Relaxed point defects in MoWTe4 (Pm)

Each is one defect in a periodic cell, named by the atoms that it adds and removes. Nearby atoms may have rearranged, and its site needn't be the most stable one. Unless it was free, the lattice is the bulk crystal's, which may come from another functional.

One W vacancy (Mo8Te32W7, charge -4, atomic moments summing to 1.2 μB), relaxed in r2SCAN+rVV10:
47
Lattice="-4.095 7.0911 -7.1279 -4.095 -7.0911 -7.1279 -12.2829 0 -0.0004" pbc="T T T"
Te -18.395 0.019 -12.617
Te -15.369 -1.75 -12.482
Te -9.219 -1.82 -12.399
Te -12.203 0.003 -12.418
Te -17.412 -1.737 -9.001
Te -14.365 0.01 -8.989
Te -14.366 3.54 -9.003
Te -17.336 -5.316 -8.869
Te -8.128 -3.56 -8.937
Te -11.259 -1.807 -8.911
Te -8.201 -0.016 -8.929
Te -11.305 1.773 -8.89
Te -5.135 1.776 -8.896
Te -8.203 3.563 -8.921
Te -14.3 -3.57 -8.798
Te -11.284 -5.324 -8.74
W -13.438 1.782 -7.152
W -7.135 -5.322 -7.118
Mo -10.09 -3.48 -7.116
Mo -4.175 -3.4 -7.135
W -7.106 -1.767 -7.137
W -13.311 -1.625 -7.139
Mo -16.366 -0.047 -7.149
Mo -10.249 -0.028 -7.136
W -7.213 1.769 -7.141
Mo -16.361 3.599 -7.146
Mo -10.251 3.57 -7.133
W -13.332 5.162 -7.133
W -7.102 5.319 -7.132
Mo -4.188 6.945 -7.13
Mo -10.067 7.039 -7.113
Te -14.301 -3.547 -5.459
Te -11.236 -5.319 -5.439
Te -5.043 -5.312 -5.381
Te -11.317 1.773 -5.386
Te -5.133 1.775 -5.393
Te -8.116 -3.54 -5.302
Te -11.267 -1.786 -5.345
Te -5.118 -1.726 -5.273
Te -14.365 0.02 -5.309
Te -8.205 -0.006 -5.344
Te -14.371 3.527 -5.288
Te -8.204 3.555 -5.346
Te -13.316 -1.807 -1.876
Te -7.171 -1.731 -1.769
Te -4.029 0.009 -1.814
Te -10.216 0.004 -1.682

One W vacancy (Mo8Te32W7, charge -2, atomic moments summing to 1.5 μB), relaxed in r2SCAN+rVV10:
47
Lattice="-4.095 7.0911 -7.1279 -4.095 -7.0911 -7.1279 -12.2829 0 -0.0004" pbc="T T T"
Te -18.381 -0.011 -12.621
Te -15.344 -1.798 -12.431
Te -9.224 -1.823 -12.393
Te -12.23 0.006 -12.432
Te -11.248 -1.764 -8.951
Te -17.415 -1.723 -9.004
Te -14.359 0.026 -8.977
Te -14.36 3.526 -8.974
Te -17.325 -5.317 -8.862
Te -8.14 -3.557 -8.949
Te -8.193 -0.016 -8.925
Te -11.291 1.768 -8.886
Te -5.12 1.771 -8.898
Te -8.187 3.559 -8.919
Te -14.287 -3.531 -8.768
Te -11.414 -5.33 -8.584
W -7.155 -5.317 -7.126
Mo -10.107 -3.409 -7.127
Mo -4.17 -3.367 -7.134
W -7.111 -1.78 -7.135
W -13.257 -1.599 -7.136
Mo -16.363 -0.043 -7.136
Mo -10.244 -0.031 -7.134
W -13.409 1.775 -7.138
W -7.194 1.767 -7.143
Mo -16.371 3.592 -7.137
Mo -10.248 3.575 -7.135
W -13.252 5.158 -7.136
W -7.105 5.338 -7.135
Mo -10.106 6.945 -7.122
Mo -4.169 6.919 -7.13
Te -11.407 -5.32 -5.652
Te -14.302 -3.509 -5.477
Te -5.039 -5.312 -5.393
Te -11.292 1.774 -5.379
Te -5.131 1.773 -5.376
Te -8.188 3.555 -5.357
Te -8.135 -3.547 -5.307
Te -11.248 -1.755 -5.308
Te -5.128 -1.719 -5.264
Te -14.356 0.025 -5.298
Te -8.193 -0.005 -5.348
Te -14.357 3.531 -5.302
Te -13.316 -1.819 -1.878
Te -7.153 -1.786 -1.827
Te -4.049 0.011 -1.817
Te -10.196 -0.014 -1.655

One W vacancy (Mo8Te32W7, charge -3, atomic moments summing to 2.1 μB), relaxed in r2SCAN+rVV10:
47
Lattice="-4.095 7.0911 -7.1279 -4.095 -7.0911 -7.1279 -12.2829 0 -0.0004" pbc="T T T"
Te -18.39 0.017 -12.604
Te -15.354 -1.771 -12.447
Te -9.224 -1.83 -12.392
Te -12.225 0.001 -12.443
Te -17.417 -1.721 -9.01
Te -14.363 0.017 -8.987
Te -14.36 3.544 -8.975
Te -17.313 -5.319 -8.858
Te -8.135 -3.556 -8.931
Te -11.257 -1.795 -8.928
Te -8.202 -0.014 -8.926
Te -11.299 1.77 -8.889
Te -5.133 1.771 -8.902
Te -8.2 3.555 -8.92
Te -11.295 -5.324 -8.772
Te -14.298 -3.548 -8.793
W -7.134 -5.317 -7.122
Mo -10.12 -3.474 -7.122
Mo -4.171 -3.356 -7.133
W -7.108 -1.762 -7.134
W -13.293 -1.616 -7.139
Mo -16.369 -0.039 -7.145
Mo -10.249 -0.032 -7.136
W -13.42 1.773 -7.146
W -7.204 1.768 -7.138
Mo -16.378 3.586 -7.143
Mo -10.252 3.574 -7.132
W -13.281 5.186 -7.13
W -7.106 5.314 -7.132
Mo -4.164 6.906 -7.131
Mo -10.129 7.011 -7.118
Te -14.302 -3.539 -5.469
Te -11.275 -5.313 -5.449
Te -5.025 -5.316 -5.396
Te -11.307 1.77 -5.381
Te -5.131 1.771 -5.379
Te -8.127 -3.541 -5.314
Te -11.262 -1.783 -5.334
Te -5.129 -1.712 -5.262
Te -14.363 0.019 -5.303
Te -8.205 -0.004 -5.342
Te -14.363 3.533 -5.308
Te -8.2 3.551 -5.345
Te -13.322 -1.822 -1.88
Te -7.161 -1.756 -1.802
Te -4.047 0.006 -1.796
Te -10.204 0.009 -1.681

One W vacancy (Mo8Te32W7, charge -5, atomic moments summing to 0.6 μB), relaxed in r2SCAN+rVV10:
47
Lattice="-4.095 7.0911 -7.1279 -4.095 -7.0911 -7.1279 -12.2829 0 -0.0004" pbc="T T T"
Te -15.374 -1.734 -12.505
Te -18.384 -0.042 -12.529
Te -9.214 -1.812 -12.419
Te -12.198 0.013 -12.407
Te -17.402 -1.755 -8.979
Te -14.369 0.028 -8.989
Te -14.37 3.523 -9.004
Te -17.303 -5.314 -8.853
Te -8.124 -3.571 -8.949
Te -14.294 -3.516 -8.866
Te -11.27 -1.808 -8.902
Te -8.207 -0.021 -8.931
Te -11.299 1.772 -8.894
Te -5.145 1.779 -8.908
Te -8.209 3.569 -8.918
Te -11.337 -5.331 -8.729
Mo -16.371 -0.027 -7.152
W -13.427 1.783 -7.151
W -7.129 -5.326 -7.119
Mo -10.08 -3.493 -7.125
Mo -4.124 -3.411 -7.118
W -7.122 -1.778 -7.142
W -13.337 -1.624 -7.144
Mo -10.252 -0.025 -7.133
W -7.214 1.768 -7.145
Mo -16.361 3.581 -7.146
Mo -10.251 3.565 -7.128
W -13.361 5.152 -7.132
W -7.115 5.337 -7.135
Mo -4.13 6.96 -7.122
Mo -10.037 7.055 -7.123
Te -11.297 -5.322 -5.479
Te -5.02 -5.313 -5.379
Te -14.311 -3.471 -5.365
Te -11.281 -1.798 -5.363
Te -11.31 1.774 -5.371
Te -5.144 1.776 -5.388
Te -8.118 -3.551 -5.3
Te -5.124 -1.726 -5.291
Te -14.366 0.031 -5.315
Te -8.208 -0.01 -5.346
Te -14.371 3.507 -5.281
Te -8.202 3.562 -5.348
Te -13.304 -1.792 -1.854
Te -7.181 -1.727 -1.752
Te -4.015 0.019 -1.836
Te -10.209 -0.059 -1.749

One W vacancy (Mo8Te32W7, charge -1, atomic moments summing to 2.4 μB), relaxed in r2SCAN+rVV10:
47
Lattice="-4.095 7.0911 -7.1279 -4.095 -7.0911 -7.1279 -12.2829 0 -0.0004" pbc="T T T"
Te -18.396 -0.025 -12.591
Te -15.375 -1.765 -12.48
Te -9.223 -1.814 -12.422
Te -12.206 0.016 -12.383
Te -8.136 -3.554 -8.966
Te -11.246 -1.758 -8.952
Te -17.4 -1.746 -8.983
Te -14.353 0.023 -8.964
Te -14.373 3.498 -8.994
Te -17.357 -5.307 -8.887
Te -8.189 -0.017 -8.917
Te -11.282 1.778 -8.9
Te -5.123 1.766 -8.91
Te -8.193 3.563 -8.924
Te -14.277 -3.546 -8.796
Te -11.393 -5.319 -8.566
W -7.174 -5.322 -7.127
Mo -10.077 -3.39 -7.128
Mo -4.139 -3.432 -7.132
W -7.114 -1.796 -7.137
W -13.262 -1.636 -7.14
Mo -16.37 -0.035 -7.137
Mo -10.256 -0.014 -7.133
W -13.375 1.784 -7.139
W -7.185 1.776 -7.144
Mo -16.362 3.563 -7.137
Mo -10.248 3.562 -7.132
W -13.363 5.156 -7.137
W -7.143 5.345 -7.131
Mo -10.009 6.99 -7.122
Mo -4.175 6.986 -7.131
Te -11.387 -5.308 -5.666
Te -14.286 -3.526 -5.459
Te -5.072 -5.302 -5.368
Te -8.187 -0.008 -5.357
Te -11.285 1.78 -5.36
Te -5.136 1.767 -5.366
Te -8.13 -3.543 -5.291
Te -11.25 -1.749 -5.308
Te -5.117 -1.74 -5.285
Te -14.346 0.021 -5.318
Te -14.368 3.501 -5.284
Te -8.193 3.555 -5.348
Te -4.023 0.015 -1.862
Te -13.319 -1.813 -1.847
Te -7.184 -1.757 -1.776
Te -10.214 -0.03 -1.682

One Mo vacancy (Mo7Te32W8, charge -4, atomic moments summing to 1.4 μB), loosely relaxed in r2SCAN+rVV10:
47
Lattice="-4.095 7.0911 -7.1279 -4.095 -7.0911 -7.1279 -12.2829 0 -0.0004" pbc="T T T"
Mo -14.283 -0.005 -14.246
Te -12.184 0.005 -12.535
Te -15.26 -1.784 -12.431
Te -18.275 -0.008 -12.418
Te -15.284 1.787 -12.447
Te -8.224 -3.495 -9.033
Te -17.429 -1.774 -8.993
Te -17.427 1.783 -9.014
Te -8.213 3.495 -9.044
Te -11.216 -5.32 -8.904
Te -14.332 -3.594 -8.923
Te -11.28 -1.782 -8.943
Te -14.369 -0.002 -8.87
Te -8.188 0.007 -8.86
Te -11.276 1.781 -8.932
Te -14.329 3.592 -8.897
Te -5.147 -5.315 -8.847
Te -5.132 5.293 -8.838
W -7.259 -5.132 -7.154
W -7.14 -1.867 -7.15
Mo -4.247 0.008 -7.155
W -13.212 -5.258 -7.098
Mo -10.171 -3.499 -7.141
Mo -16.382 -3.41 -7.142
W -13.31 -1.833 -7.136
Mo -10.315 -0.005 -7.141
W -13.305 1.818 -7.126
W -7.126 1.879 -7.145
Mo -4.113 3.374 -7.125
Mo -10.144 3.505 -7.135
W -7.279 5.122 -7.146
W -13.158 5.27 -7.101
Te -5.107 -5.326 -5.469
Te -5.08 5.371 -5.545
Te -14.381 -0.002 -5.406
Te -8.186 0.006 -5.426
Te -14.348 -3.561 -5.329
Te -8.198 -3.499 -5.251
Te -11.281 -1.776 -5.332
Te -5.146 -1.765 -5.312
Te -11.27 1.776 -5.331
Te -5.151 1.752 -5.276
Te -14.338 3.572 -5.338
Te -8.192 3.495 -5.239
Te -7.095 -1.781 -1.79
Te -4.016 -0.001 -1.739
Te -10.301 -0.021 -1.561

One Mo vacancy (Mo7Te32W8, charge -2, atomic moments summing to 1.5 μB), relaxed in r2SCAN+rVV10:
47
Lattice="-4.095 7.0911 -7.1279 -4.095 -7.0911 -7.1279 -12.2829 0 -0.0004" pbc="T T T"
Te -18.44 -0.027 -12.605
Te -12.243 0.013 -12.473
Te -8.22 -3.486 -9.017
Te -17.427 -1.757 -9.005
Te -11.265 -1.778 -8.957
Te -17.417 1.784 -9.006
Te -14.305 3.534 -8.977
Te -8.184 3.503 -9.045
Te -11.208 -5.314 -8.908
Te -14.339 -3.582 -8.946
Te -11.247 1.764 -8.944
Te -11.202 5.284 -8.884
Te -14.363 -0.007 -8.843
Te -8.172 0.013 -8.828
Te -5.142 -5.325 -8.733
Te -5.053 5.427 -8.586
Mo -10.174 -7.084 -7.125
W -13.227 -5.26 -7.127
W -7.338 -5.171 -7.14
Mo -10.181 -3.481 -7.132
Mo -16.369 -3.357 -7.135
W -13.283 -1.861 -7.146
W -7.11 -1.873 -7.136
Mo -10.325 -0.013 -7.131
Mo -4.26 0.009 -7.142
W -13.275 1.846 -7.135
W -7.1 1.91 -7.133
Mo -16.287 3.335 -7.13
Mo -10.119 3.461 -7.131
W -13.243 5.176 -7.118
W -7.373 5.166 -7.124
Te -5.068 5.423 -5.676
Te -5.158 -5.304 -5.504
Te -14.361 -0.008 -5.437
Te -8.173 0.012 -5.432
Te -11.193 5.282 -5.359
Te -11.206 -5.306 -5.341
Te -14.334 -3.563 -5.322
Te -8.21 -3.491 -5.252
Te -11.284 -1.777 -5.314
Te -5.141 -1.757 -5.274
Te -11.257 1.761 -5.319
Te -5.133 1.777 -5.27
Te -14.304 3.517 -5.271
Te -8.189 3.498 -5.217
Te -4.052 0.002 -1.783
Te -10.237 -0.038 -1.643

One Mo vacancy (Mo7Te32W8, charge -3, atomic moments summing to 2.1 μB), relaxed in r2SCAN+rVV10:
47
Lattice="-4.095 7.0911 -7.1279 -4.095 -7.0911 -7.1279 -12.2829 0 -0.0004" pbc="T T T"
Te -18.434 0.003 -12.579
Te -15.303 -1.78 -12.458
Te -12.188 0.002 -12.522
Te -15.293 1.781 -12.447
Te -8.208 -3.501 -9.022
Te -17.43 -1.757 -8.999
Te -17.425 1.78 -8.983
Te -8.209 3.499 -9.019
Te -14.327 -3.573 -8.932
Te -11.271 -1.786 -8.934
Te -14.365 -0.007 -8.866
Te -8.186 -0.001 -8.868
Te -11.268 1.777 -8.929
Te -14.325 3.554 -8.941
Te -11.217 5.316 -8.909
Te -5.097 -5.317 -8.778
Te -5.105 5.316 -8.802
Mo -10.196 -7.085 -7.122
W -13.201 -5.243 -7.119
W -7.259 -5.13 -7.134
Mo -10.17 -3.52 -7.133
Mo -16.369 -3.368 -7.139
W -7.134 -1.857 -7.143
W -13.304 -1.832 -7.134
Mo -10.297 -0.008 -7.136
Mo -4.236 0.001 -7.145
W -13.308 1.821 -7.131
W -7.142 1.857 -7.139
Mo -16.345 3.402 -7.128
Mo -10.168 3.516 -7.13
W -7.246 5.131 -7.129
W -13.226 5.217 -7.118
Te -5.109 -5.297 -5.476
Te -5.095 5.331 -5.485
Te -14.372 -0.004 -5.402
Te -8.184 -0.002 -5.411
Te -14.335 -3.559 -5.327
Te -11.274 -1.78 -5.332
Te -5.148 -1.758 -5.289
Te -11.27 1.772 -5.334
Te -5.143 1.767 -5.296
Te -14.326 3.541 -5.304
Te -8.202 -3.493 -5.247
Te -8.205 3.494 -5.248
Te -7.113 1.768 -1.796
Te -4.003 -0.003 -1.729
Te -10.256 -0.011 -1.643

One Mo vacancy (Mo7Te32W8, charge -5, atomic moments summing to 0.6 μB), relaxed in r2SCAN+rVV10:
47
Lattice="-4.095 7.0911 -7.1279 -4.095 -7.0911 -7.1279 -12.2829 0 -0.0004" pbc="T T T"
Mo -14.271 -0.013 -14.24
Te -18.323 -0.016 -12.473
Te -12.186 0.01 -12.518
Te -15.278 1.791 -12.451
Te -15.247 -1.8 -12.434
Te -8.226 -3.502 -9.033
Te -17.432 -1.778 -8.995
Te -17.427 1.784 -9.032
Te -8.195 3.506 -9.044
Te -14.344 -3.609 -8.908
Te -11.288 -1.784 -8.948
Te -14.383 -0.003 -8.865
Te -8.188 0.015 -8.85
Te -11.281 1.778 -8.937
Te -14.329 3.602 -8.883
Te -11.158 5.298 -8.922
Te -5.146 -5.33 -8.833
Te -5.111 5.331 -8.788
W -7.141 -1.878 -7.154
Mo -4.271 0.015 -7.154
W -13.208 -5.282 -7.1
W -7.27 -5.125 -7.134
Mo -10.176 -3.486 -7.139
Mo -4.118 -3.416 -7.14
W -13.312 -1.834 -7.138
Mo -10.33 -0.006 -7.142
W -13.3 1.816 -7.127
W -7.109 1.897 -7.145
Mo -4.133 3.353 -7.127
Mo -10.131 3.476 -7.13
W -7.294 5.12 -7.122
W -13.133 5.295 -7.121
Te -5.072 5.395 -5.556
Te -5.159 -5.287 -5.398
Te -14.393 -0.002 -5.411
Te -8.183 0.009 -5.445
Te -14.334 3.592 -5.362
Te -14.352 -3.578 -5.342
Te -11.291 -1.774 -5.326
Te -5.153 -1.771 -5.309
Te -11.276 1.767 -5.324
Te -5.152 1.753 -5.256
Te -8.217 -3.489 -5.245
Te -8.194 3.488 -5.223
Te -7.112 1.76 -1.774
Te -10.181 -0.032 -1.696
Te -4.008 0.002 -1.718

One Mo vacancy (Mo7Te32W8, charge -1, atomic moments summing to 2.4 μB), relaxed in r2SCAN+rVV10:
47
Lattice="-4.095 7.0911 -7.1279 -4.095 -7.0911 -7.1279 -12.2829 0 -0.0004" pbc="T T T"
Te -18.419 -0.04 -12.586
Te -12.246 0.021 -12.486
Te -15.302 1.78 -12.433
Te -8.238 -3.473 -9.003
Te -11.278 -1.774 -8.959
Te -17.438 -1.739 -9.01
Te -17.406 1.789 -8.988
Te -14.293 3.515 -8.979
Te -8.181 3.512 -9.035
Te -14.351 -3.61 -8.911
Te -14.353 -0.009 -8.864
Te -11.244 1.769 -8.931
Te -11.214 5.288 -8.89
Te -5.156 -5.311 -8.779
Te -8.176 0.03 -8.85
Te -5.026 5.431 -8.577
Mo -10.206 -7.067 -7.127
W -13.18 -5.324 -7.132
W -7.315 -5.165 -7.148
Mo -10.229 -3.504 -7.136
Mo -4.148 -3.375 -7.141
W -13.291 -1.839 -7.146
W -7.125 -1.831 -7.14
Mo -10.305 -0.017 -7.132
Mo -4.221 0.002 -7.142
W -13.281 1.822 -7.129
W -7.107 1.901 -7.131
Mo -16.256 3.349 -7.123
Mo -10.129 3.491 -7.126
W -13.25 5.154 -7.113
W -7.347 5.178 -7.123
Te -5.032 5.435 -5.668
Te -5.17 -5.294 -5.488
Te -14.348 -3.593 -5.363
Te -14.353 -0.019 -5.408
Te -8.177 0.023 -5.414
Te -8.227 -3.48 -5.278
Te -11.293 -1.779 -5.314
Te -5.156 -1.743 -5.275
Te -11.248 1.761 -5.325
Te -5.121 1.776 -5.283
Te -14.291 3.499 -5.255
Te -11.202 5.291 -5.346
Te -8.18 3.511 -5.222
Te -4.058 0.002 -1.776
Te -7.112 1.769 -1.822
Te -10.226 -0.054 -1.654

One interstitial Te atom (Mo8Te33W8, charge -2), relaxed in r2SCAN+rVV10:
49
Lattice="-4.095 7.0911 -7.1279 -4.095 -7.0911 -7.1279 -12.2829 0 -0.0004" pbc="T T T"
Mo -14.3 -0.021 -14.176
Te -18.29 0.042 -12.373
Te -12.289 0.052 -12.341
Te -11.193 -1.811 -9.165
Te -17.438 -1.877 -9.128
Te -14.385 0.037 -9.05
Te -17.46 1.8 -9.126
Te -11.192 1.835 -9.109
Te -8.132 -3.664 -8.999
Te -14.372 -3.634 -9.047
Te -17.369 -5.349 -8.858
Te -8.146 0.011 -8.891
Te -8.108 3.613 -8.904
Te -14.366 3.704 -8.938
Te -11.171 5.306 -8.887
Te -4.986 5.182 -8.266
W -13.193 -1.902 -7.386
Mo -10.198 -3.5 -7.275
Mo -10.381 -0.01 -7.288
Mo -4.448 -0.043 -7.329
W -13.169 1.961 -7.323
W -13.344 -5.352 -7.191
Mo -16.402 -3.465 -7.175
W -7.077 -1.913 -7.225
W -7.134 -5.343 -7.084
W -7.049 1.863 -7.136
Mo -10.154 3.425 -7.143
W -13.205 5.444 -7.118
Mo -16.228 -6.93 -6.97
Mo -4.046 3.037 -7.044
W -7.301 5.267 -6.923
Te -14.434 0.065 -6.017
Te -14.295 -3.52 -5.477
Te -11.273 -1.797 -5.487
Te -8.23 -0.056 -5.548
Te -11.258 -5.239 -5.417
Te -8.227 -3.526 -5.383
Te -5.146 -1.783 -5.351
Te -11.305 1.702 -5.39
Te -14.242 3.585 -5.401
Te -5.087 -5.21 -5.268
Te -11.18 5.243 -5.321
Te -5.003 5.187 -5.278
Te -5.181 1.554 -5.184
Te -8.21 3.424 -5.227
Te -13.855 -0.878 -3.553
Te -10.249 -0.023 -1.823
Te -7.151 1.693 -1.796
Te -4.078 -0.052 -1.675

One interstitial Te atom (Mo8Te33W8, charge -1, atomic moments summing to 0.9 μB), loosely relaxed in r2SCAN+rVV10:
49
Lattice="-4.095 7.0911 -7.1279 -4.095 -7.0911 -7.1279 -12.2829 0 -0.0004" pbc="T T T"
Mo -14.313 0.013 -14.164
Mo -8.112 0.167 -14.069
Te -18.312 -0.012 -12.39
Te -12.304 0.054 -12.328
Te -11.178 -1.831 -9.177
Te -14.373 -3.676 -9.051
Te -17.425 -1.855 -9.12
Te -14.354 0.015 -9.068
Te -17.429 1.849 -9.095
Te -11.167 1.826 -9.121
Te -8.131 -3.655 -8.985
Te -14.343 3.624 -9.041
Te -8.136 0.03 -8.896
Te -8.116 3.635 -8.921
Te -5.095 -5.319 -8.832
Te -11.23 5.291 -8.815
Te -5.038 5.224 -8.294
W -13.173 -1.95 -7.402
Mo -10.207 -3.512 -7.27
Mo -10.379 -0.021 -7.298
Mo -4.399 -0.007 -7.342
W -13.145 1.975 -7.336
W -13.325 -5.377 -7.184
Mo -16.379 -3.438 -7.158
W -7.077 -1.886 -7.228
W -7.149 -5.338 -7.069
W -7.045 1.902 -7.149
Mo -10.134 3.4 -7.144
W -13.342 5.244 -7.104
Mo -16.222 3.18 -7.044
W -7.318 5.278 -6.921
Te -14.382 0.035 -6.067
Te -8.221 -0.028 -5.559
Te -14.277 -3.538 -5.465
Te -11.27 -1.804 -5.487
Te -11.266 -5.241 -5.393
Te -8.225 -3.504 -5.385
Te -5.137 -1.735 -5.355
Te -11.274 1.683 -5.394
Te -11.225 5.22 -5.373
Te -14.206 3.453 -5.285
Te -5.028 5.216 -5.266
Te -5.104 -5.168 -5.247
Te -5.134 1.622 -5.249
Te -8.206 3.432 -5.218
Te -13.891 -0.815 -3.582
Te -10.29 -0.073 -1.768
Te -7.156 1.682 -1.809
Te -4.108 -0.039 -1.669

One interstitial W atom (Mo8Te32W9, charge +4, atomic moments summing to 1.8 μB), relaxed in r2SCAN+rVV10:
49
Lattice="-4.095 7.0911 -7.1279 -4.095 -7.0911 -7.1279 -12.2829 0 -0.0004" pbc="T T T"
Mo -14.32 0.013 -14.173
Te -15.381 -1.783 -12.424
Te -18.426 -0.009 -12.407
Te -12.265 -0.03 -12.386
Te -9.198 1.746 -12.401
Te -15.378 1.807 -12.397
W -16.392 3.546 -10.428
Te -14.309 -0.046 -8.954
Te -11.231 -5.31 -8.867
Te -5.134 -5.265 -8.877
Te -14.335 -3.553 -8.856
Te -8.171 -3.553 -8.85
Te -11.235 -1.785 -8.874
Te -5.126 -1.832 -8.886
Te -8.222 -0.039 -8.878
Te -5.191 1.65 -8.896
Te -11.209 1.731 -8.891
Te -14.2 3.544 -8.888
Te -8.232 3.546 -8.928
Mo -16.376 3.531 -7.239
Mo -16.317 -7.052 -7.126
W -13.299 -5.361 -7.107
W -7.156 -5.344 -7.051
Mo -10.222 -3.543 -7.069
Mo -4.109 -3.542 -7.05
W -7.146 -1.755 -7.064
W -13.296 -1.74 -7.112
Mo -16.328 -0.045 -7.133
Mo -10.231 -0.011 -7.056
W -13.289 1.695 -7.137
W -7.223 1.796 -7.115
Mo -10.246 3.551 -7.103
W -7.224 5.306 -7.116
W -13.298 5.396 -7.137
Te -5.105 1.79 -5.39
Te -14.34 3.542 -5.407
Te -5.105 5.294 -5.391
Te -14.267 -3.546 -5.314
Te -8.163 -3.54 -5.27
Te -11.282 -1.802 -5.267
Te -5.103 -1.743 -5.274
Te -14.33 0.007 -5.291
Te -8.173 0.031 -5.278
Te -11.276 1.786 -5.301
Te -8.208 3.549 -5.289
Te -7.12 -1.721 -1.76
Te -10.215 0.043 -1.829
Te -1.083 -1.663 -1.742
Te -4.134 0.042 -1.749

One interstitial W atom (Mo8Te32W9, charge +2), relaxed in r2SCAN+rVV10:
49
Lattice="-4.095 7.0911 -7.1279 -4.095 -7.0911 -7.1279 -12.2829 0 -0.0004" pbc="T T T"
Te -15.371 -1.777 -12.461
Te -18.43 -0.014 -12.437
Te -12.306 -0.022 -12.438
Te -15.328 1.77 -12.424
Te -9.28 1.616 -12.297
Te -11.092 -1.779 -9.059
Te -17.472 1.908 -9.072
Te -14.289 -3.599 -8.879
Te -8.167 -3.585 -8.88
Te -5.154 -1.779 -8.906
Te -14.283 0.04 -8.885
Te -8.164 0.023 -8.882
Te -11.241 1.77 -8.923
Te -14.325 3.541 -8.913
Te -8.213 3.56 -8.911
Te -11.273 5.317 -8.886
Te -5.123 5.312 -8.886
Mo -10.238 -7.073 -7.109
Mo -4.103 -7.059 -7.12
W -13.243 -5.39 -7.11
W -7.12 -5.385 -7.112
Mo -4.324 -3.931 -7.114
Mo -10.235 -3.533 -7.106
W -15.352 -1.773 -7.113
W -12.847 -1.772 -7.115
W -7.192 -1.778 -7.106
Mo -10.236 -0.013 -7.113
Mo -4.318 0.384 -7.124
W -13.243 1.83 -7.106
W -7.116 1.829 -7.116
Mo -10.244 3.519 -7.113
Mo -4.103 3.497 -7.124
W -13.344 5.313 -7.114
W -7.192 5.315 -7.113
Te -14.288 -3.593 -5.35
Te -5.109 5.311 -5.357
Te -8.164 -3.589 -5.329
Te -5.152 -1.772 -5.317
Te -14.291 0.039 -5.343
Te -8.165 0.037 -5.331
Te -11.232 1.769 -5.297
Te -14.338 3.551 -5.312
Te -8.215 3.559 -5.315
Te -11.092 -1.771 -5.164
Te -5.186 1.911 -5.173
Te -13.377 1.625 -1.932
Te -10.233 -0.011 -1.787
Te -4.119 -0.023 -1.784
Te -7.141 1.771 -1.787

One interstitial W atom (Mo8Te32W9, charge +3, atomic moments summing to 2.7 μB), relaxed in r2SCAN+rVV10:
49
Lattice="-4.095 7.0911 -7.1279 -4.095 -7.0911 -7.1279 -12.2829 0 -0.0004" pbc="T T T"
Mo -14.315 0.006 -14.175
Te -15.379 -1.779 -12.415
Te -18.429 -0.005 -12.401
Te -12.264 -0.023 -12.39
Te -15.378 1.811 -12.421
Te -9.204 1.751 -12.405
W -16.386 3.551 -10.466
Te -14.316 -0.032 -8.953
Te -11.231 -5.321 -8.874
Te -5.123 -5.28 -8.876
Te -14.337 -3.551 -8.863
Te -8.16 -3.55 -8.864
Te -11.235 -1.775 -8.881
Te -5.118 -1.815 -8.88
Te -8.217 -0.019 -8.869
Te -5.198 1.635 -8.922
Te -11.221 1.739 -8.88
Te -14.184 3.541 -8.897
Te -8.231 3.546 -8.914
Mo -16.382 3.535 -7.231
Mo -16.318 -7.055 -7.113
W -13.305 -5.366 -7.117
W -7.155 -5.343 -7.066
Mo -10.216 -3.543 -7.089
Mo -4.111 -3.541 -7.055
W -7.146 -1.753 -7.07
W -13.301 -1.735 -7.12
Mo -16.322 -0.036 -7.115
Mo -10.23 -0.007 -7.056
W -13.294 1.69 -7.116
W -7.212 1.805 -7.099
Mo -10.249 3.549 -7.089
W -7.222 5.299 -7.096
W -13.304 5.398 -7.117
Te -5.096 1.801 -5.379
Te -14.352 3.542 -5.399
Te -5.099 5.286 -5.38
Te -14.269 -3.547 -5.329
Te -8.164 -3.542 -5.285
Te -11.281 -1.807 -5.289
Te -5.106 -1.746 -5.275
Te -14.33 0 -5.281
Te -8.17 0.028 -5.277
Te -11.274 1.781 -5.289
Te -8.208 3.545 -5.274
Te -1.093 -1.657 -1.754
Te -10.223 0.026 -1.827
Te -7.13 -1.732 -1.748
Te -4.125 0.024 -1.748

One interstitial W atom (Mo8Te32W9, charge +1, atomic moments summing to 0.9 μB), relaxed in r2SCAN+rVV10:
49
Lattice="-4.095 7.0911 -7.1279 -4.095 -7.0911 -7.1279 -12.2829 0 -0.0004" pbc="T T T"
Mo -14.338 0.015 -14.238
Te -15.377 -1.776 -12.462
Te -18.434 -0.019 -12.422
Te -12.317 -0.026 -12.431
Te -15.331 1.772 -12.428
Te -9.284 1.614 -12.284
Te -11.075 -1.783 -9.053
Te -17.473 1.918 -9.08
Te -14.292 -3.604 -8.87
Te -8.147 -3.598 -8.87
Te -5.151 -1.769 -8.906
Te -14.276 0.041 -8.875
Te -8.153 0.035 -8.877
Te -11.24 1.767 -8.92
Te -14.331 3.546 -8.916
Te -8.222 3.563 -8.918
Te -11.281 5.313 -8.883
Te -5.131 5.321 -8.866
Mo -4.095 -7.033 -7.119
W -13.257 -5.406 -7.106
W -7.101 -5.423 -7.112
Mo -4.334 -3.936 -7.112
Mo -10.22 -3.53 -7.108
W -15.353 -1.774 -7.118
W -12.845 -1.782 -7.115
W -7.186 -1.772 -7.108
Mo -10.227 -0.018 -7.112
Mo -4.323 0.389 -7.127
W -13.242 1.845 -7.106
W -7.104 1.857 -7.118
Mo -10.244 3.517 -7.111
Mo -4.108 3.486 -7.124
W -13.352 5.314 -7.112
W -7.224 5.316 -7.113
Te -14.294 -3.594 -5.358
Te -14.282 0.036 -5.358
Te -5.118 5.317 -5.376
Te -8.147 -3.601 -5.34
Te -5.148 -1.769 -5.324
Te -8.151 0.047 -5.339
Te -11.232 1.766 -5.296
Te -14.344 3.554 -5.303
Te -8.22 3.56 -5.306
Te -11.074 -1.777 -5.171
Te -5.188 1.918 -5.168
Te -13.377 1.622 -1.944
Te -10.233 -0.015 -1.798
Te -4.128 -0.028 -1.791
Te -7.148 1.772 -1.783
